Relaxed surfaces of LaNi2Rh3 (P6/mmm)

Miller indices refer to the conventional cell with roughly a = 5.2 Å, c = 4.0 Å. A slab's termination, or an adsorbate's site, needn't be the most stable one. Unless it was free, the lattice is the bulk crystal's, which may come from another functional.

A (10-10) slab (3 La, 6 Ni and 9 Rh atoms), relaxed in r2SCAN with the first 6 atoms held:
18
Lattice="4.0081 0 0 0 5.2567 0 0 0 27.7798" pbc="T T F"
Rh 2.004 0 12.372
La 0 2.628 12.372
Ni 0 0 13.89
Rh 2.004 1.314 14.649
Rh 2.004 3.943 14.649
Ni 0 2.628 15.407
Rh 2.004 2.628 7.813
La 0 0 8.05
Ni 0 2.628 9.289
Rh 2.004 1.324 10.087
Rh 2.004 3.933 10.087
Ni 0 0 10.893
La 0 0 16.877
Rh 2.004 2.628 16.943
Ni 0 2.628 18.592
Rh 2.004 1.293 19.131
Rh 2.004 3.963 19.131
Ni 0 0 19.654

A (11-21) slab (10 La, 20 Ni and 30 Rh atoms), relaxed in r2SCAN:
60
Lattice="6.6104 0 0 -0.6802 13.2033 0 0 0 26.6296" pbc="T T F"
Rh 6.36 0.231 8.027
Ni -0.555 11.18 8.903
Ni 1.337 13.185 8.925
Rh 0.827 2.247 9.007
La 4.159 2.276 8.979
Ni 6.308 4.604 8.979
Rh 4.092 5.61 8.989
Ni 1.654 6.652 8.951
Rh 0.561 8.814 9.012
La 3.852 8.945 9.049
Rh 3.733 12.247 9.019
Rh 1.99 4.415 9.894
Rh 1.662 10.951 9.95
Rh 3.288 0.001 11.102
Ni 2.111 2.204 11.114
Rh -0.167 3.327 11.101
Ni 4.181 4.39 11.13
Rh 2.961 6.615 11.08
Rh 6.084 9.896 11.087
Ni 3.854 11.001 11.147
La -0.321 6.579 11.178
Ni 1.74 8.786 11.173
La -0.665 13.19 11.152
Rh 4.368 2.135 12.194
Rh 4.02 8.735 12.209
Rh 2.249 1.007 13.303
Ni 0.02 2.123 13.32
La 2.09 4.293 13.315
Rh 5.395 4.293 13.315
Ni 4.16 6.463 13.31
Rh 1.932 7.58 13.326
Ni -0.3 8.724 13.309
La 1.75 10.895 13.315
Rh 5.055 10.895 13.315
Ni 3.8 13.066 13.32
Rh -0.187 6.451 14.436
Rh -0.519 13.055 14.421
Rh 1.22 1.972 15.549
La 4.501 2.007 15.451
Ni -0.001 4.197 15.499
Rh 4.348 5.26 15.528
Ni 2.069 6.383 15.515
Rh 0.893 8.586 15.527
La 4.165 8.6 15.477
Ni -0.354 10.789 15.483
Rh 4.026 11.894 15.543
Ni 1.76 13.004 15.457
Rh 2.191 4.172 16.736
Rh 1.838 10.839 16.679
Rh 0.088 2.977 17.641
Rh 3.353 6.34 17.622
Rh -0.233 9.543 17.611
La -0.352 12.846 17.58
Rh 2.939 12.976 17.617
Ni 2.526 1.934 17.679
Ni 4.483 3.983 17.65
La 0.021 6.311 17.65
Ni 2.163 8.605 17.705
Ni 4.055 10.61 17.726
Rh 4.43 8.356 18.603

A (20-21) slab (12 La, 24 Ni and 36 Rh atoms), relaxed in r2SCAN:
72
Lattice="9.586 0 0 -2.8826 10.1105 0 0 0 27.5158" pbc="T T F"
La 6.485 10.045 8.16
Ni 1.949 8.739 8.549
Ni 3.236 3.669 8.745
Rh 0.925 2.958 8.823
Rh 6.493 0.522 8.92
Rh 5.651 2.957 8.867
Rh 4.921 5.535 8.884
Rh 4.37 8.035 8.932
Rh -0.403 8.13 8.88
Ni 8.032 2.502 9.221
Ni 6.761 7.156 9.153
La 3.437 0.942 9.776
La 1.879 6.036 9.855
Ni 6.91 4.688 10.122
Ni 5.202 9.711 10.614
Rh -1.985 8.992 10.738
Rh 0.215 1.431 10.759
Rh -0.367 3.993 10.821
Rh -1.109 6.514 10.804
Rh 2.828 8.995 10.795
Rh 4.429 4 10.886
Ni 2.027 3.216 11.009
Ni 0.434 8.434 11.185
La 5.327 6.924 11.746
La 6.706 1.973 11.817
Ni 1.984 0.52 12.306
Ni 0.417 5.614 12.603
Rh 2.807 4.904 12.724
Rh 7.579 4.886 12.651
Rh 3.608 2.383 12.756
Rh 2.126 7.428 12.759
Rh 1.481 9.998 12.796
Rh 6.291 10.001 12.816
Ni 3.882 9.249 13.024
Ni 5.2 4.272 13.221
La 0.506 2.831 13.716
La -1.009 7.958 13.8
Ni 3.883 6.516 14.294
Ni 5.2 1.54 14.491
Rh 2.792 0.788 14.7
Rh 7.602 0.791 14.72
Rh 6.957 3.361 14.757
Rh 6.276 5.885 14.792
Rh 5.475 8.406 14.76
Ni -0.92 5.175 14.913
Rh 1.503 5.903 14.865
Ni 0.395 0.158 15.21
La 2.377 8.816 15.699
La 3.756 3.865 15.769
Ni 8.649 2.355 16.331
Ni 7.056 7.573 16.507
Rh 4.654 6.788 16.63
Rh 6.255 1.794 16.721
Rh 0.605 4.275 16.712
Rh -0.136 6.796 16.694
Rh 1.482 1.797 16.778
Rh -0.718 9.358 16.757
Ni 3.881 1.078 16.901
Ni 2.173 6.101 17.394
La 7.204 4.753 17.661
La 5.646 9.847 17.739
Ni 1.05 8.287 18.295
Ni 2.321 3.633 18.363
Rh 5.472 0.156 18.596
Rh -0.1 2.659 18.635
Rh 4.712 2.754 18.584
Rh 4.161 5.254 18.632
Rh 3.431 7.832 18.649
Rh -1.428 7.831 18.693
Ni 5.846 7.12 18.771
Ni 7.133 2.05 18.967
La 2.598 0.744 19.356

A (10-11) slab (5 La, 10 Ni and 15 Rh atoms), relaxed in r2SCAN with the first 11 atoms held:
30
Lattice="5.2567 0 0 2.6284 6.0654 0 0 0 29.6786" pbc="T T F"
La 5.257 2.649 12.834
Rh 3.943 5.681 12.834
Rh 6.571 5.681 12.834
Ni 2.628 1.51 13.837
Rh 2.628 3.973 14.338
Ni 5.257 0.371 14.839
Rh 1.314 2.264 15.842
Rh 3.943 2.264 15.842
La 5.257 5.297 15.842
Ni 2.628 4.158 16.845
Rh 5.257 0.556 17.346
Ni 5.257 2.406 7.96
Rh 5.257 4.882 8.489
Ni 2.628 1.228 8.736
Rh 1.339 3.07 9.823
Rh 3.918 3.07 9.823
La 2.628 6.047 9.817
Ni 5.257 4.899 10.897
Rh 2.628 1.298 11.264
Ni 2.628 3.767 11.851
Ni 5.257 3.001 17.878
La 2.628 1.872 18.812
Rh 3.939 4.905 18.859
Rh 6.574 4.905 18.859
Ni 5.257 0.734 19.857
Rh 5.257 3.235 20.392
Ni 5.257 5.761 20.813
La 2.628 4.494 21.664
Rh 1.335 1.526 21.776
Rh 3.922 1.526 21.776

A (30-31) slab (16 La, 32 Ni and 48 Rh atoms), relaxed in r2SCAN:
96
Lattice="10.5134 0 0 2.6284 12.8571 0 0 0 26.9934" pbc="T T F"
Rh 10.5 11.026 7.981
Rh 3.973 6.274 8.584
Rh 6.547 6.267 8.6
Rh 9.233 6.375 8.64
Rh 11.794 6.394 8.626
Ni 10.485 8.561 8.568
Ni 2.582 4.223 8.718
Ni 7.921 4.201 8.801
La 7.944 12.712 8.766
La 13.088 12.731 8.755
Ni 5.261 8.392 8.923
Rh 7.883 1.823 9.194
Rh 2.629 1.881 9.224
Ni 2.743 8.13 9.638
Ni 7.785 8.144 9.605
La 5.248 3.823 10.002
La 10.517 3.84 10.013
Rh 3.987 10.249 9.983
Rh 6.528 10.247 9.995
Rh 9.181 10.165 9.977
Rh 11.849 10.151 9.952
Ni 5.255 12.336 9.976
Ni 10.53 12.309 10.057
Rh 2.64 5.72 10.696
Rh 7.874 5.76 10.739
Ni 7.872 3.286 11.233
Rh 1.308 1.109 11.342
Rh 3.947 1.106 11.344
Ni 2.633 3.265 11.281
La 10.507 7.549 11.311
Rh 6.574 1.126 11.363
Rh 9.197 1.142 11.365
La 5.27 7.482 11.427
Ni 2.578 11.797 11.399
Ni 7.924 11.781 11.433
Rh 2.667 9.332 12.008
Rh 7.846 9.292 12.01
Rh 1.305 4.824 12.744
Rh 3.942 4.822 12.771
Rh 6.574 4.793 12.808
Rh 9.201 4.782 12.779
Ni 2.611 6.968 12.814
La 10.517 11.223 12.843
La 5.249 11.253 12.814
Ni 5.234 2.684 12.862
Ni 10.545 2.678 12.888
Ni 7.914 6.932 12.902
Rh 5.253 0.268 13.502
Rh 10.517 0.256 13.492
Ni 10.484 6.449 14.091
Ni 2.651 10.698 14.131
Ni 7.854 10.704 14.106
La 2.636 2.129 14.18
La 7.882 2.158 14.15
Ni 5.274 6.414 14.179
Rh 3.943 8.559 14.222
Rh 6.58 8.558 14.249
Rh 9.197 8.599 14.214
Rh 11.825 8.589 14.185
Rh 5.218 4.05 14.985
Rh 10.553 4.09 14.984
Ni 5.307 1.585 15.595
Ni 10.474 1.6 15.561
La 2.615 5.9 15.566
Rh 9.202 12.239 15.628
Rh 3.938 12.276 15.65
Rh 11.825 12.255 15.63
La 7.891 5.833 15.682
Ni 5.252 10.117 15.712
Rh 6.577 12.272 15.652
Ni 10.527 10.095 15.76
Rh 10.524 7.622 16.255
Rh 5.245 7.662 16.297
Ni 7.868 1.073 16.936
Ni 2.63 1.045 17.018
Rh 1.357 3.135 16.998
Rh 3.898 3.133 17.01
Rh 6.549 3.231 17.042
Rh 9.218 3.216 17.016
La 7.881 9.542 16.98
La 2.637 9.559 16.992
Ni 10.613 5.238 17.388
Ni 5.142 5.252 17.356
Rh 5.256 11.5 17.77
Rh 10.515 11.559 17.799
Ni 2.624 4.99 18.07
La 5.311 0.65 18.238
La 10.454 0.67 18.227
Ni 10.477 9.181 18.192
Ni 5.303 9.159 18.275
Ni 7.913 4.821 18.425
Rh 6.604 6.988 18.368
Rh 9.166 7.007 18.353
Rh 3.912 7.108 18.409
Rh 11.851 7.114 18.393
Rh 7.898 2.356 19.012

A (21-30) slab (12 La, 24 Ni and 36 Rh atoms), relaxed in r2SCAN:
72
Lattice="8.0161 0 0 0 13.9079 0 0 0 25.964" pbc="T T F"
Rh 6.023 2.023 7.995
La 3.994 8.824 8.224
Ni 4.012 5.61 8.535
Rh 2.084 11.458 8.739
Rh 5.931 11.493 8.745
Rh 1.893 4.449 8.806
Rh 6.137 4.493 8.807
Ni 8.013 6.079 8.79
Ni 4.008 3.141 8.9
Ni 0.003 2.902 9.096
La 4.069 0.057 9.519
Rh 2.166 6.875 9.58
Rh 5.85 6.924 9.567
La 7.957 13.837 9.662
Ni 0.001 10.768 9.91
Ni 4.005 11.055 10.202
Rh 2.07 2.474 10.334
Ni 8.013 7.993 10.295
Rh 2.046 9.435 10.371
Rh 5.97 9.458 10.388
Rh 5.946 2.527 10.478
Ni 4.009 7.963 10.937
La 4.023 4.917 11.322
La 8.01 5.018 11.342
Rh 1.907 11.894 11.274
Rh 6.106 11.903 11.284
Ni 8.011 2.042 11.745
Ni 4.007 1.915 11.86
Rh 1.96 0.472 12.039
Rh 6.055 0.48 12.102
Rh 1.868 7.473 12.1
Rh 6.14 7.468 12.104
Ni 4.006 12.909 12.212
Ni 0 12.856 12.6
Rh 2.001 2.975 12.922
La 0 9.871 12.895
Rh 6.009 2.986 13.042
La 4.008 9.998 13.069
Ni 4.008 7.013 13.364
Ni 8.014 6.959 13.752
Rh 2.047 5.481 13.862
Rh 5.968 5.489 13.925
Rh 2.132 12.401 13.86
Rh 5.876 12.396 13.864
Ni 8.015 4.046 14.104
Ni 4.003 3.918 14.219
La 4.002 0.943 14.622
La 0.015 1.043 14.642
Rh 2.098 7.966 14.68
Rh 5.915 7.974 14.69
Ni 0.001 11.906 15.027
Rh 1.938 3.434 15.486
Rh 6.079 3.486 15.63
Rh 1.962 10.411 15.576
Rh 6.054 10.433 15.593
Ni 4.005 11.875 15.668
Ni 8.013 8.814 15.762
Ni 4.009 9.101 16.054
La 3.949 6.032 16.302
La 0.061 5.904 16.445
Rh 1.842 12.945 16.397
Rh 6.174 12.994 16.384
Ni 4.011 3.059 16.868
Ni 0 2.819 17.064
Rh 2.129 1.468 17.157
Rh 5.901 1.512 17.158
Rh 1.923 8.376 17.219
Rh 6.092 8.411 17.225
Ni 4.005 13.789 17.174
Ni 0.004 0.35 17.429
La 8.002 11.044 17.74
Rh 2.015 3.937 17.969

A (21-32) slab (16 La, 32 Ni and 48 Rh atoms), relaxed in r2SCAN:
96
Lattice="6.6104 0 0 -3.1103 22.2291 0 0 0 26.0839" pbc="T T F"
Rh 3.258 0.047 7.935
La 6.566 0.023 8.145
Ni 3.702 13.723 8.218
Ni 2.187 2.125 8.425
Rh -0.225 3.168 8.594
Rh 4.097 8.613 8.632
Rh 1.356 14.546 8.618
Ni -0.928 15.278 8.588
Rh -0.863 19.979 8.612
Ni 4.201 4.237 8.816
Rh -1.79 17.646 9.079
La -0.3 6.493 9.223
La 1.392 17.613 9.166
Rh 2.99 6.495 9.298
Ni 1.838 8.745 9.576
Rh 1.886 4.193 9.691
Ni 3.561 19.698 9.651
Rh 3.547 15.418 9.82
Rh 1.273 20.847 9.752
Rh -0.565 9.566 9.859
Ni 3.692 10.629 9.916
Ni -0.996 21.956 10.076
La -0.71 12.821 10.316
Rh 2.644 12.894 10.265
Rh 0.87 1.86 10.527
La 4.174 1.895 10.563
Ni -0.301 4.088 10.892
Ni 1.362 14.98 10.95
Rh 1.485 10.696 11.03
Rh -0.825 16.153 10.961
Rh 4.013 5.047 11.144
Rh 3.334 21.753 11.118
Ni 3.586 17.439 11.228
Ni 1.716 6.076 11.402
Rh 0.582 8.259 11.746
Rh 2.206 19.45 11.738
La 3.798 8.254 11.804
La -0.977 19.458 11.759
Ni 1.033 21.641 12.131
Ni -0.726 10.377 12.177
Rh 3.684 11.544 12.285
Rh 1.269 17.078 12.305
Rh 1.912 0.451 12.454
Rh -0.54 5.995 12.478
Ni 1.445 12.711 12.51
Ni 6.26 1.475 12.716
Rh 0.141 14.776 13.018
La 3.549 14.786 12.956
La 1.701 3.641 13.128
Rh 5.11 3.651 13.066
Ni -1.01 16.951 13.368
Ni 3.805 5.716 13.573
Rh -0.82 12.432 13.605
Rh 3.338 17.975 13.63
Rh 3.982 1.348 13.779
Rh 1.566 6.883 13.799
Ni -0.634 8.05 13.907
Ni 1.107 19.015 13.952
La 1.452 10.173 14.279
Rh 4.668 10.168 14.337
Rh -0.066 21.206 14.346
La 3.116 21.198 14.324
Ni 3.534 12.351 14.682
Ni 1.664 0.988 14.856
Rh 1.237 13.38 14.94
Rh -1.194 18.902 14.965
Rh 6.075 2.273 15.123
Ni 3.888 3.447 15.134
Rh 3.766 7.731 15.054
Ni -1.06 14.338 15.192
La 1.076 16.531 15.521
Rh -2.23 16.567 15.557
Rh 2.606 5.533 15.819
La -0.651 5.606 15.768
Ni 3.136 18.699 16.008
Ni 1.558 7.798 16.168
Rh -0.795 8.86 16.225
Rh 1.703 3.009 16.264
Rh 0.867 19.809 16.332
Rh 3.364 14.234 16.392
Ni -1.421 20.957 16.433
Ni 3.412 9.681 16.508
Rh 2.26 11.932 16.786
La 3.858 0.813 16.918
La -1.06 11.933 16.861
Rh 0.43 0.781 17.005
Ni 1.049 14.189 17.268
Ni -0.432 3.148 17.495
Rh 3.895 3.88 17.465
Rh 1.153 9.814 17.451
Rh -1.135 15.258 17.489
Rh 3.003 20.677 17.472
Ni 3.063 16.302 17.659
Ni 1.548 4.704 17.866
La -1.316 18.404 17.938
Rh 1.992 18.38 18.149

A (21-31) slab (14 La, 28 Ni and 42 Rh atoms), relaxed in r2SCAN:
84
Lattice="9.586 0 0 -3.8207 12.6567 0 0 0 26.7078" pbc="T T F"
Rh -0.326 2.423 7.937
Ni 7.533 4.055 8.353
Ni 5.674 10.539 8.383
Rh 5.263 4.698 8.638
Rh 3.367 11.071 8.647
La 6.202 1.454 8.747
Rh -1.539 11.087 8.715
Rh 0.41 4.751 8.755
La 4.196 7.846 8.799
Ni 0.883 11.378 9.122
Ni 2.791 5.133 9.173
Rh 3.126 0.668 9.51
Ni 1.573 2.675 9.511
Rh 1.176 7.045 9.454
Ni -0.341 9.117 9.591
Rh 3.911 3.121 10.129
La 0.058 0.099 10.197
La -1.846 6.365 10.225
Rh -2.764 9.473 10.212
Rh 2.034 9.455 10.185
Rh -0.866 3.138 10.304
Ni 6.304 3.727 10.66
Ni 4.401 10.124 10.679
Rh 2.621 11.909 10.95
Rh 4.571 5.555 10.962
Ni 4.799 1.097 11.281
Ni 2.857 7.348 11.26
Rh 0.462 7.971 11.721
Rh 5.267 7.968 11.717
Rh 7.183 1.634 11.766
Rh 2.389 1.686 11.776
La 1.462 4.768 11.779
La -0.44 11.139 11.787
Ni -1.923 8.498 12.343
Ni -0.018 2.185 12.377
Rh 6.02 10.362 12.535
Rh 7.879 4.045 12.591
Ni 6.235 5.902 12.837
Ni 4.323 12.188 12.801
La 2.892 9.581 13.348
Rh 0.955 0.111 13.354
Rh 5.748 0.111 13.354
La 4.784 3.297 13.36
Rh -0.955 6.439 13.354
Rh 3.838 6.439 13.354
Ni 3.353 0.69 13.907
Ni 1.441 6.976 13.871
Rh -0.203 8.833 14.116
Rh 1.655 2.516 14.173
Ni -1.892 10.693 14.331
Ni 0.013 4.38 14.365
La 8.115 1.739 14.921
La 6.213 8.11 14.929
Rh 0.492 11.245 14.942
Rh 5.287 11.192 14.932
Rh 2.408 4.91 14.991
Rh 7.214 4.907 14.987
Ni 4.819 5.53 15.448
Ni 2.877 11.781 15.427
Rh 3.104 7.323 15.746
Rh 5.054 0.969 15.758
Ni 3.274 2.755 16.029
Ni 1.371 9.151 16.048
Rh -1.044 9.74 16.404
La 1.852 0.122 16.511
Rh 0.854 3.405 16.496
Rh 5.642 3.423 16.523
La -0.065 6.514 16.483
Rh 3.764 9.757 16.579
Ni 8.017 3.761 17.116
Ni 6.103 10.203 17.197
Rh 4.549 12.21 17.198
Rh 6.5 5.833 17.254
Ni 4.884 7.745 17.535
Ni 6.792 1.5 17.586
La 3.48 5.032 17.909
Rh -0.371 1.791 17.992
Rh -2.32 8.127 17.953
La 1.473 11.424 17.96
Rh 4.308 1.807 18.061
Rh 2.413 8.18 18.069
Ni 2.001 2.339 18.324
Ni 0.143 8.824 18.355
Rh -1.584 10.456 18.77

A (11-20) slab (5 La, 10 Ni and 15 Rh atoms), relaxed in r2SCAN with the first 12 atoms held:
30
Lattice="4.0081 0 0 0 9.1049 0 0 0 27.4676" pbc="T T F"
La 0 0 11.763
Ni 0 3.035 11.763
Rh 2.004 4.552 11.763
Ni 0 6.07 11.763
Rh 2.004 2.276 13.077
Rh 2.004 6.829 13.077
Rh 2.004 0 14.391
Ni 0 1.517 14.391
La 0 4.552 14.391
Ni 0 7.587 14.391
Rh 2.004 2.276 15.705
Rh 2.004 6.829 15.705
Rh 2.004 2.271 7.916
Rh 2.004 6.834 7.916
Ni 0 1.477 9.069
Ni 0 7.627 9.069
Rh 2.004 0 9.154
La 0 4.552 9.168
Rh 2.004 2.277 10.455
Rh 2.004 6.828 10.455
La 0 0 16.959
Ni 0 3.011 16.977
Ni 0 6.094 16.977
Rh 2.004 4.552 17.063
Rh 2.004 2.25 18.341
Rh 2.004 6.855 18.341
La 0 4.552 19.356
Rh 2.004 0 19.471
Ni 0 1.361 19.504
Ni 0 7.744 19.504

A (11-22) slab (7 La, 14 Ni and 21 Rh atoms), relaxed in r2SCAN:
42
Lattice="6.6104 0 0 0 9.1049 0 0 0 26.7955" pbc="T T F"
Rh 6.476 2.382 7.932
Ni 1.957 1.506 8.75
La 2.198 4.456 8.758
Rh 5.424 4.56 8.787
Ni 1.983 7.594 8.802
Rh 4.343 2.287 9.417
Rh 4.303 6.734 9.464
Ni 0.074 6.167 10.084
Rh 3.332 0.002 10.155
La 6.506 0.003 10.172
Ni 0.021 2.998 10.254
Rh 2.27 6.819 11.044
Rh 2.276 2.261 11.053
Ni 4.567 1.511 11.768
La 4.575 4.55 11.813
Rh 1.221 4.563 11.767
Ni 4.536 7.565 11.806
Rh 0.191 2.272 12.627
Rh 0.184 6.853 12.579
La 2.43 0.019 13.398
Rh 5.735 0.009 13.398
Ni 2.43 3.119 13.398
Ni 2.43 6.034 13.398
Rh 4.669 2.272 14.168
Rh 4.676 6.853 14.216
Ni 0.293 1.511 15.028
La 0.285 4.55 14.983
Rh 3.639 4.563 15.029
Ni 0.324 7.565 14.989
Rh 2.584 2.261 15.742
Rh 2.59 6.819 15.751
Ni 4.839 2.998 16.542
Rh 1.528 0.002 16.64
La 4.965 0.003 16.624
Ni 4.787 6.167 16.711
Rh 0.557 6.734 17.331
Rh 0.517 2.287 17.379
Ni 2.903 1.506 18.045
La 2.662 4.456 18.038
Rh 6.047 4.56 18.009
Ni 2.878 7.594 17.994
Rh 4.994 2.382 18.863
